Relaxed structures from a DFT study of randomly placed interstitial C atoms in Ti (P63/mmc); 12.0 per 100 lattice sites

They can include metastable forms, forms that only their symmetry keeps from distorting, and reference structures, such as a clean host or a free molecule. Many lattices were held, and may come from another functional. Learned potentials proposed many of the starting structures, and made any amorphous part.

A periodic cell (23 C and 192 Ti atoms), relaxed in PBEsol with the lattice free:
215
Lattice="11.7238 0.0044 9.4362 -5.852 -10.1362 9.4187 5.8574 -10.1544 -9.4353" pbc="T T T"
Ti 5.848 -11.816 -5.904
Ti 4.377 -9.255 -5.891
Ti 7.326 -9.279 -5.941
C 8.796 -10.116 -4.738
Ti 2.925 -13.532 -3.568
Ti 5.908 -13.548 -3.609
Ti 4.398 -10.977 -3.599
Ti 7.33 -10.997 -3.555
Ti 2.896 -8.447 -3.592
Ti 5.823 -8.433 -3.58
Ti 4.428 -5.923 -3.558
Ti 10.255 -10.948 -3.505
Ti 8.817 -8.436 -3.5
C 2.904 -15.239 -2.356
C 5.86 -10.126 -2.371
Ti 1.441 -14.395 -1.163
Ti 4.405 -14.383 -1.186
Ti 7.339 -14.428 -1.235
Ti 5.88 -11.852 -1.207
Ti 8.82 -11.852 -1.219
Ti 2.908 -11.837 -1.223
Ti 11.721 -11.837 -1.236
Ti 1.518 -9.336 -1.177
Ti 7.33 -9.28 -1.151
Ti 10.273 -9.261 -1.205
Ti 13.185 -9.278 -1.233
Ti 4.421 -9.238 -1.178
Ti 3.002 -6.764 -1.244
Ti 5.887 -6.737 -1.174
Ti 8.802 -6.746 -1.178
Ti 1.488 -4.254 -1.194
Ti 4.43 -4.247 -1.165
Ti 2.942 -16.905 -1.108
C 4.37 -12.665 -0.007
C 10.269 -12.696 -0.019
C 14.634 -10.138 -0.02
Ti 5.853 -13.57 1.148
Ti 0.009 -8.476 1.115
Ti 2.922 -8.399 1.111
Ti 7.337 -5.951 1.131
Ti 4.434 -5.912 1.117
Ti 5.878 -3.394 1.15
Ti 0.006 -18.559 1.205
Ti 2.93 -18.589 1.195
Ti 1.471 -16.089 1.178
Ti 4.41 -16.128 1.23
Ti 7.335 -16.124 1.178
Ti -0.013 -13.566 1.201
Ti 2.927 -13.543 1.221
Ti 8.767 -13.54 1.154
Ti 11.728 -13.517 1.201
Ti 1.457 -11.006 1.188
Ti 4.346 -10.96 1.165
Ti 7.328 -10.975 1.177
Ti 10.273 -10.992 1.198
Ti 16.139 -10.962 1.16
Ti 13.18 -10.944 1.224
Ti 8.817 -8.465 1.17
Ti 11.705 -8.455 1.192
Ti 5.901 -8.427 1.151
Ti 14.644 -8.446 1.205
Ti 1.512 -5.871 1.166
Ti 10.289 -5.945 1.163
Ti 0.047 -3.36 1.189
Ti 3.003 -3.383 1.204
Ti 1.512 -0.799 1.159
C 16.1 -12.667 2.35
C 1.428 -7.595 2.34
C 11.694 -15.23 2.378
C 7.307 -12.692 2.362
Ti 8.788 -6.764 3.415
Ti 4.406 -19.414 3.477
Ti 0.007 -16.863 3.524
Ti 2.918 -16.889 3.509
Ti -1.462 -14.395 3.52
Ti 1.438 -14.408 3.514
Ti 4.368 -14.427 3.52
Ti -0.002 -11.927 3.473
Ti 2.956 -11.834 3.54
Ti 5.844 -11.812 3.531
Ti 11.745 -11.8 3.549
Ti -1.512 -9.286 3.519
Ti 1.439 -9.318 3.508
Ti 4.393 -9.284 3.456
Ti 10.268 -9.291 3.501
Ti 13.19 -9.283 3.514
Ti 7.326 -9.247 3.529
Ti 5.811 -6.77 3.484
Ti 11.769 -6.784 3.471
Ti 2.911 -6.723 3.537
Ti 14.685 -6.748 3.519
Ti 7.301 -4.238 3.529
Ti 10.268 -4.249 3.464
Ti 2.939 -1.669 3.51
Ti 5.871 -1.696 3.542
Ti 5.868 -16.915 3.551
Ti 8.756 -16.928 3.57
Ti 7.345 -14.402 3.559
Ti 10.266 -14.387 3.629
Ti 13.164 -14.384 3.586
Ti 8.784 -11.85 3.575
Ti 14.634 -11.808 3.561
Ti 0.015 -6.673 3.56
Ti -1.458 -4.185 3.557
Ti 1.542 -4.187 3.589
Ti 4.39 -4.238 3.558
C 4.416 -12.745 4.742
C 2.931 -10.09 4.718
C -1.465 -7.586 4.718
C 8.806 -5.114 4.683
Ti -2.902 -13.581 5.847
Ti 10.264 -11.024 5.825
Ti 5.851 -8.432 5.835
Ti 11.75 -8.441 5.815
Ti 4.365 -5.892 5.848
Ti 10.357 -5.865 5.84
Ti 13.268 -5.943 5.796
Ti 11.748 -3.329 5.839
Ti 5.88 -18.567 5.903
Ti 8.801 -18.594 5.879
Ti 1.49 -16.059 5.882
Ti 4.418 -16.101 5.944
Ti 7.328 -16.089 5.9
Ti 10.241 -16.107 5.896
Ti 13.141 -16.043 5.879
Ti 0.023 -13.588 5.86
Ti 8.766 -13.581 5.886
Ti 11.715 -13.49 5.875
Ti -1.424 -11.019 5.878
Ti 1.465 -11.001 5.915
Ti 4.366 -11.014 5.923
Ti 7.328 -10.99 5.856
Ti 13.18 -10.955 5.877
Ti -2.936 -8.484 5.895
Ti 8.793 -8.455 5.922
Ti 0.017 -8.409 5.95
Ti -1.433 -5.9 5.94
Ti 1.523 -5.887 5.925
Ti 7.268 -5.885 5.855
Ti 2.955 -3.392 5.927
Ti 8.791 -3.403 5.896
Ti 5.833 -3.345 5.912
Ti 7.32 -0.825 5.88
Ti 2.945 -13.567 5.968
Ti 5.881 -13.551 5.971
Ti 2.974 -8.417 5.956
C -4.336 -12.678 7.045
C 8.811 -10.184 7.064
C -0.004 -10.126 7.118
C 7.293 -7.591 7.07
C 10.295 -7.564 7.05
Ti 10.248 -19.41 8.204
Ti 5.876 -16.908 8.243
Ti 8.789 -16.887 8.212
Ti 4.428 -14.409 8.247
Ti 7.318 -14.423 8.246
Ti 10.247 -14.374 8.209
Ti 11.743 -11.851 8.213
Ti 11.828 -6.782 8.219
Ti 4.426 -4.247 8.212
Ti 7.338 -4.18 8.233
Ti 10.27 -4.171 8.218
Ti 8.791 -1.658 8.186
Ti 11.751 -1.662 8.236
Ti 11.696 -16.911 8.3
Ti 1.462 -14.395 8.254
Ti 2.963 -11.852 8.299
Ti 5.817 -11.87 8.305
Ti 8.748 -11.893 8.253
Ti -2.934 -11.837 8.332
Ti 0.003 -11.843 8.285
Ti -1.465 -9.289 8.341
Ti 1.478 -9.281 8.314
Ti 4.373 -9.318 8.304
Ti 7.342 -9.303 8.287
Ti 10.248 -9.273 8.272
Ti -4.424 -9.241 8.305
Ti 5.813 -6.79 8.295
Ti 8.785 -6.782 8.267
Ti 0.042 -6.735 8.345
Ti 2.927 -6.747 8.276
C 10.273 -12.671 9.426
C 11.691 -5.08 9.424
Ti 2.959 -13.534 10.547
Ti 7.345 -16.068 10.586
Ti 10.268 -16.076 10.626
Ti 8.812 -13.566 10.63
Ti 5.901 -13.541 10.589
Ti -1.443 -10.98 10.607
Ti 1.491 -10.985 10.571
Ti 4.408 -10.975 10.589
Ti 7.273 -10.999 10.637
Ti 5.826 -8.479 10.594
Ti 8.749 -8.452 10.619
Ti 0.034 -8.432 10.63
Ti 2.938 -8.441 10.634
Ti 4.378 -5.96 10.619
Ti 7.279 -5.895 10.555
Ti 10.233 -5.92 10.637
Ti 8.792 -3.358 10.57
Ti 10.246 -11.006 10.667
C 1.506 -12.675 11.762
Ti 7.316 -14.392 12.937
Ti 8.73 -11.862 12.908
Ti 5.809 -11.833 12.913
Ti 7.298 -9.312 12.925
Ti 8.795 -6.747 12.937
Ti 2.924 -11.791 12.995
Ti 1.476 -9.26 12.991
Ti 4.392 -9.283 12.97
Ti 5.839 -6.774 13.014
C 8.781 -10.184 14.134
Ti 7.284 -10.956 15.33
Ti 4.387 -10.947 15.283
Ti 5.832 -8.423 15.357

A periodic cell (23 C and 192 Ti atoms), relaxed in PBEsol with the lattice free:
215
Lattice="-8.7785 10.1284 -4.715 -2.9275 5.0597 14.1376 11.7407 10.1564 -0.007" pbc="T T T"
Ti -7.298 9.214 -3.595
Ti -5.805 11.816 -3.557
Ti -2.924 11.794 -3.588
Ti -4.357 14.392 -3.553
Ti 2.95 16.861 -3.563
Ti -1.402 14.374 -3.491
Ti 0.028 16.864 -3.548
Ti 1.509 19.447 -3.545
C -4.343 12.687 -2.353
C 3.041 20.289 -2.378
Ti 2.931 8.428 -1.262
Ti -4.361 5.898 -1.216
Ti 1.481 5.938 -1.164
Ti -5.785 8.433 -1.166
Ti -2.945 8.423 -1.222
Ti -0.006 8.459 -1.242
Ti 1.499 10.942 -1.211
Ti -4.349 10.984 -1.153
Ti -1.463 10.958 -1.225
Ti 7.309 11.011 -1.169
Ti 4.426 11.054 -1.203
Ti -5.816 13.524 -1.155
Ti -2.861 13.506 -1.155
Ti 8.784 13.547 -1.181
Ti 0.051 13.551 -1.226
Ti 2.945 13.572 -1.246
Ti 5.923 13.576 -1.197
Ti -1.431 16.052 -1.187
Ti 1.484 16.052 -1.21
Ti 4.443 16.064 -1.231
Ti -1.454 5.927 -1.148
Ti -7.249 10.965 -1.141
Ti 0.009 18.587 -1.137
Ti 2.98 18.596 -1.148
C 1.49 2.529 -0.024
C -0.015 10.139 -0.013
C 3 10.094 -0.024
Ti -0.024 1.702 1.133
Ti -2.921 6.794 1.148
Ti -7.262 9.281 1.092
Ti -4.34 9.302 1.146
Ti 7.342 9.294 1.111
Ti 8.794 11.838 1.093
Ti 5.897 11.88 1.13
Ti 1.473 14.339 1.117
Ti 4.403 14.344 1.058
Ti -4.332 14.38 1.103
Ti 7.353 14.403 1.123
Ti -2.852 16.923 1.136
Ti -0.012 16.895 1.14
Ti 2.988 16.886 1.145
Ti 5.91 16.916 1.078
Ti 1.458 4.237 1.19
Ti -1.502 4.274 1.188
Ti 0.034 6.728 1.176
Ti 2.974 6.719 1.188
Ti 5.89 6.748 1.186
Ti -1.469 9.285 1.215
Ti 1.478 9.298 1.163
Ti 4.447 9.265 1.211
Ti -8.782 11.756 1.21
Ti -5.835 11.816 1.169
Ti -2.935 11.82 1.194
Ti -0.029 11.829 1.22
Ti 2.929 11.805 1.159
Ti -7.266 14.33 1.175
Ti -1.417 14.367 1.18
Ti -1.44 19.425 1.169
Ti 1.448 19.39 1.212
C 8.77 10.155 2.337
C -5.793 15.218 2.336
C 2.956 15.171 2.315
C 4.468 17.79 2.33
C -7.329 12.644 2.396
Ti -4.324 5.902 3.442
Ti -0.015 3.422 3.488
Ti 1.497 5.922 3.498
Ti -1.461 5.959 3.467
Ti 4.446 5.969 3.544
Ti -0.018 8.436 3.487
Ti 2.943 8.434 3.461
Ti 5.904 8.423 3.543
Ti -2.953 8.465 3.526
Ti 10.285 10.941 3.525
Ti -1.482 10.996 3.516
Ti 1.45 10.963 3.492
Ti 4.375 11.003 3.5
Ti -2.862 13.502 3.496
Ti -0.017 13.504 3.546
Ti 2.894 13.495 3.537
Ti 8.843 13.53 3.455
Ti 5.888 13.565 3.523
Ti -1.475 16.034 3.469
Ti 1.463 16.04 3.528
Ti -4.338 16.119 3.51
Ti 4.408 16.091 3.493
Ti -2.866 18.61 3.527
Ti 0.028 18.572 3.506
Ti -5.838 8.531 3.556
Ti -4.34 10.974 3.575
Ti 7.315 10.967 3.56
Ti -5.855 13.532 3.562
Ti 2.975 18.64 3.566
Ti 1.454 21.133 3.575
Ti -7.307 11 3.673
Ti -8.789 13.476 3.65
C -1.451 2.525 4.716
C 2.942 10.104 4.698
C 4.437 12.691 4.72
C -2.94 15.178 4.718
C 5.939 15.302 4.705
C 1.495 17.742 4.737
Ti 0.001 6.775 5.779
Ti 2.947 6.77 5.845
Ti -1.463 9.313 5.826
Ti -1.473 4.243 5.884
Ti -2.892 6.753 5.867
Ti -4.407 9.323 5.887
Ti 1.469 9.294 5.891
Ti 4.413 9.265 5.932
Ti -8.827 11.781 5.94
Ti -5.829 11.804 5.928
Ti -2.929 11.796 5.926
Ti -0.033 11.85 5.905
Ti 2.967 11.797 5.908
Ti 8.822 11.795 5.92
Ti -10.257 14.315 5.937
Ti -7.335 14.27 5.939
Ti 7.338 14.335 5.902
Ti -1.465 14.356 5.939
Ti 1.415 14.356 5.949
Ti 4.471 14.395 5.914
Ti -2.89 16.88 5.927
Ti 0.007 16.911 5.945
Ti 5.869 16.972 5.932
Ti -4.337 19.404 5.948
Ti -1.441 19.45 5.917
Ti 4.455 19.438 5.947
Ti 0.014 21.949 5.928
Ti 5.872 11.811 5.982
Ti -4.395 14.345 5.956
Ti -5.865 16.886 5.957
Ti 2.907 16.899 6
Ti 1.463 19.431 5.959
C -1.431 7.627 7.044
C -2.972 5.055 7.102
Ti 0.013 8.505 8.244
Ti 2.906 8.514 8.23
Ti 1.43 11.029 8.187
Ti 4.425 10.972 8.242
Ti -2.928 13.507 8.218
Ti -0.022 13.509 8.239
Ti 2.937 13.542 8.233
Ti -7.319 15.944 8.189
Ti -4.344 16.049 8.224
Ti -1.43 16.032 8.235
Ti -5.824 18.599 8.199
Ti -2.878 18.58 8.215
Ti 0.029 18.609 8.241
Ti -1.425 21.112 8.247
Ti 0.037 23.618 8.239
Ti -1.509 5.937 8.27
Ti 1.483 5.905 8.257
Ti -5.858 8.476 8.271
Ti -2.922 8.461 8.283
Ti -7.323 10.988 8.264
Ti -4.407 10.98 8.252
Ti -1.448 11.031 8.261
Ti 7.368 10.956 8.266
Ti -8.775 13.469 8.26
Ti -5.845 13.493 8.254
Ti 5.883 13.48 8.281
Ti 8.806 13.516 8.326
Ti 7.306 16.05 8.326
Ti 1.457 16.076 8.254
Ti 4.44 16.115 8.252
Ti 2.976 18.636 8.257
Ti 1.489 21.132 8.276
C 1.462 7.602 9.443
C 4.381 12.661 9.441
C -4.365 17.762 9.412
Ti -2.929 11.817 10.529
Ti 1.433 14.396 10.547
Ti -0.012 16.926 10.544
Ti -2.968 6.728 10.591
Ti -4.417 9.306 10.58
Ti -1.473 9.305 10.564
Ti 1.485 9.316 10.62
Ti -8.77 11.789 10.594
Ti -5.879 11.811 10.569
Ti 0.035 11.816 10.553
Ti 2.942 11.784 10.637
Ti -7.318 14.287 10.568
Ti -4.406 14.308 10.615
Ti -1.472 14.338 10.564
Ti 4.455 14.395 10.594
Ti -2.925 16.887 10.636
Ti 2.955 16.894 10.56
Ti 5.871 16.955 10.586
Ti 1.501 19.421 10.581
Ti 4.413 19.449 10.572
Ti -1.417 19.457 10.609
Ti -0.002 6.745 10.658
Ti 5.866 11.83 10.664
Ti 7.378 14.361 10.661
C -2.924 10.154 11.771
C 2.928 15.174 11.759
Ti -1.504 5.883 12.913
Ti 0.051 8.409 12.928
Ti 4.41 10.998 12.949
Ti 7.288 16.044 12.904
Ti -2.943 8.441 12.955
Ti 1.471 11.004 12.962
Ti 2.978 13.486 12.976
Ti 5.907 13.491 12.991

A periodic cell (23 C and 192 Ti atoms), relaxed in PBEsol with the lattice free:
215
Lattice="1.4643 -2.5354 14.1242 -13.2183 -7.5903 0.0071 7.3498 -12.6571 -4.7072" pbc="T T T"
C -1.505 -17.744 -4.67
Ti 0.005 -13.533 -3.573
Ti 2.953 -13.521 -3.611
Ti 5.908 -13.523 -3.619
Ti -5.889 -18.595 -3.52
Ti -4.443 -16.057 -3.516
Ti -1.563 -16.043 -3.466
Ti 1.436 -15.988 -3.493
Ti 4.408 -10.987 -3.549
Ti -2.982 -18.564 -3.44
C -0.063 -15.194 -2.291
C 2.954 -15.198 -2.324
C -4.445 -12.649 -2.288
C 0.073 -10.181 -2.348
C 5.869 -10.133 -2.338
Ti -8.829 -11.804 -1.166
Ti -1.384 -9.267 -1.166
Ti -2.869 -6.763 -1.21
Ti 2.964 -6.72 -1.17
Ti 1.514 -4.224 -1.191
Ti -4.388 -19.421 -1.112
Ti -5.884 -16.872 -1.118
Ti -2.991 -16.883 -1.09
Ti -0.035 -16.888 -1.051
Ti -4.419 -14.351 -1.096
Ti 1.466 -14.376 -1.113
Ti 4.453 -14.364 -1.142
Ti -7.377 -14.337 -1.094
Ti -5.92 -11.813 -1.089
Ti -2.963 -11.824 -1.08
Ti 0.043 -11.828 -1.088
Ti 2.955 -11.832 -1.093
Ti 5.873 -11.793 -1.101
Ti -7.349 -9.275 -1.076
Ti 1.525 -9.323 -1.118
Ti 4.407 -9.289 -1.138
Ti 0.096 -6.753 -1.138
Ti -1.479 -14.333 -1.046
Ti -4.409 -9.251 -1.026
C -5.873 -5.071 0.016
C -2.89 -5.053 0.007
Ti 0.037 -8.444 1.133
Ti 2.967 -8.406 1.142
Ti 0.092 -3.352 1.146
Ti -5.861 -18.568 1.167
Ti -2.919 -18.557 1.18
Ti -7.323 -16.054 1.178
Ti -4.41 -16.041 1.214
Ti -1.473 -16.044 1.208
Ti 1.454 -16.04 1.223
Ti -8.79 -13.466 1.163
Ti -5.87 -13.514 1.194
Ti -2.942 -13.541 1.222
Ti 0.015 -13.51 1.235
Ti 2.93 -13.505 1.213
Ti 5.873 -13.491 1.197
Ti -10.259 -10.994 1.189
Ti -7.356 -10.991 1.214
Ti -4.416 -10.998 1.218
Ti -1.475 -11.004 1.2
Ti 1.49 -11 1.18
Ti 4.392 -10.987 1.182
Ti -2.947 -8.458 1.215
Ti -11.704 -8.427 1.158
Ti -7.364 -5.906 1.221
Ti -4.377 -5.901 1.196
Ti -1.433 -5.926 1.204
Ti 1.492 -5.9 1.164
Ti -2.878 -3.335 1.207
Ti -8.799 -8.513 1.269
Ti -5.916 -8.486 1.254
C -2.935 -10.136 2.398
C 1.479 -7.606 2.361
C -1.376 -2.523 2.374
Ti -4.408 -19.379 3.46
Ti -1.472 -19.405 3.484
Ti -5.865 -16.878 3.488
Ti 0.007 -16.875 3.507
Ti 2.897 -16.886 3.493
Ti -2.925 -16.833 3.48
Ti -7.352 -14.34 3.489
Ti -4.415 -14.335 3.515
Ti -1.44 -14.329 3.526
Ti 1.478 -14.336 3.53
Ti 4.401 -14.339 3.489
Ti 7.316 -14.3 3.463
Ti -8.792 -11.759 3.513
Ti 2.935 -11.83 3.544
Ti 5.852 -11.796 3.493
Ti 4.437 -9.296 3.512
Ti 2.954 -6.708 3.525
Ti -5.895 -11.817 3.57
Ti -2.93 -11.808 3.598
Ti 0.032 -11.808 3.565
Ti -10.285 -9.271 3.553
Ti -7.347 -9.294 3.587
Ti -4.397 -9.278 3.615
Ti -1.476 -9.28 3.614
Ti 1.477 -9.288 3.586
Ti -8.825 -6.758 3.577
Ti -5.884 -6.761 3.578
Ti 0.031 -6.757 3.6
Ti -2.936 -6.736 3.587
Ti -1.433 -4.219 3.605
Ti 1.522 -4.184 3.597
Ti 0.048 -1.655 3.592
Ti -4.419 -4.225 3.651
C -2.972 -20.263 4.663
C 5.895 -15.164 4.703
C 4.405 -7.593 4.711
Ti -5.922 -18.566 5.817
Ti -2.938 -18.553 5.848
Ti -4.382 -16.063 5.844
Ti -1.446 -16.017 5.783
Ti 1.48 -16.013 5.829
Ti -2.939 -13.497 5.82
Ti 0.04 -13.461 5.83
Ti -10.236 -10.963 5.841
Ti 0.005 -3.363 5.842
Ti -4.431 -21.095 5.891
Ti 0.036 -18.543 5.863
Ti -7.347 -16.026 5.9
Ti 4.404 -16.014 5.869
Ti -8.796 -13.488 5.915
Ti -5.887 -13.493 5.867
Ti 2.932 -13.473 5.883
Ti 5.855 -13.496 5.928
Ti -7.357 -10.966 5.881
Ti -4.438 -10.967 5.871
Ti -1.447 -10.968 5.878
Ti 1.489 -10.97 5.882
Ti 4.387 -10.994 5.891
Ti 0.018 -8.465 5.882
Ti -11.718 -8.426 5.873
Ti -8.808 -8.442 5.872
Ti -5.903 -8.419 5.884
Ti -2.93 -8.431 5.891
Ti 2.96 -8.436 5.942
Ti -7.326 -5.927 5.902
Ti -4.421 -5.945 5.907
Ti -1.475 -5.933 5.879
Ti 1.459 -5.898 5.877
Ti -2.985 -3.382 5.893
C -2.897 -15.186 7.023
C -4.466 -17.763 7.06
C -0.009 -5.038 7.054
Ti 0.065 -16.873 8.142
Ti 2.947 -16.836 8.136
Ti -4.423 -9.233 8.143
Ti -1.465 -19.386 8.233
Ti -2.994 -16.881 8.242
Ti -7.389 -14.36 8.207
Ti -4.415 -14.365 8.236
Ti -1.443 -14.27 8.201
Ti 1.46 -14.323 8.179
Ti 4.392 -14.334 8.198
Ti 7.31 -14.329 8.239
Ti -8.822 -11.81 8.228
Ti -5.898 -11.821 8.161
Ti 0.023 -11.757 8.157
Ti 2.948 -11.799 8.214
Ti -2.971 -11.742 8.164
Ti -10.27 -9.289 8.162
Ti -7.331 -9.279 8.177
Ti -1.47 -9.256 8.196
Ti 1.478 -9.282 8.244
Ti 4.415 -9.292 8.237
Ti -5.884 -6.719 8.218
Ti -2.986 -6.728 8.249
Ti -1.503 -4.221 8.237
Ti -4.423 -19.429 8.298
Ti -5.909 -16.891 8.301
Ti 5.819 -11.82 8.265
Ti -0.008 -6.72 8.269
Ti 2.933 -6.738 8.27
Ti 1.476 -4.235 8.257
C -0.027 -15.219 9.374
C -4.416 -12.638 9.39
Ti 2.997 -13.513 10.542
Ti -10.31 -11.018 10.536
Ti 1.511 -11.011 10.55
Ti -1.401 -10.93 10.54
Ti 4.417 -10.936 10.54
Ti -2.928 -8.456 10.468
Ti -5.881 -8.437 10.47
Ti 0.04 -8.422 10.491
Ti 2.996 -8.424 10.542
Ti -5.911 -18.586 10.566
Ti -4.423 -16.069 10.625
Ti -7.363 -16.019 10.602
Ti -1.518 -16.005 10.615
Ti -8.816 -13.536 10.561
Ti -5.899 -13.498 10.597
Ti 0.03 -13.516 10.569
Ti -7.406 -10.948 10.573
Ti -4.426 -10.922 10.569
Ti -8.825 -8.416 10.559
Ti -4.421 -5.9 10.562
Ti -1.472 -5.938 10.6
Ti 1.494 -5.917 10.577
Ti -0.008 -3.39 10.62
Ti -2.978 -13.49 10.651
C -2.902 -10.15 11.743
C 0.09 -10.088 11.738
C -8.91 -10.137 11.77
C -5.918 -10.121 11.758
Ti -4.401 -9.328 12.92
Ti -2.928 -6.768 12.942
Ti 0.039 -6.715 12.918
Ti -1.501 -4.184 12.879
Ti -8.848 -11.84 13.014
Ti -7.42 -9.354 12.972
Ti -10.368 -9.314 12.988
Ti -5.912 -6.786 12.952
Ti 1.454 -4.247 12.981
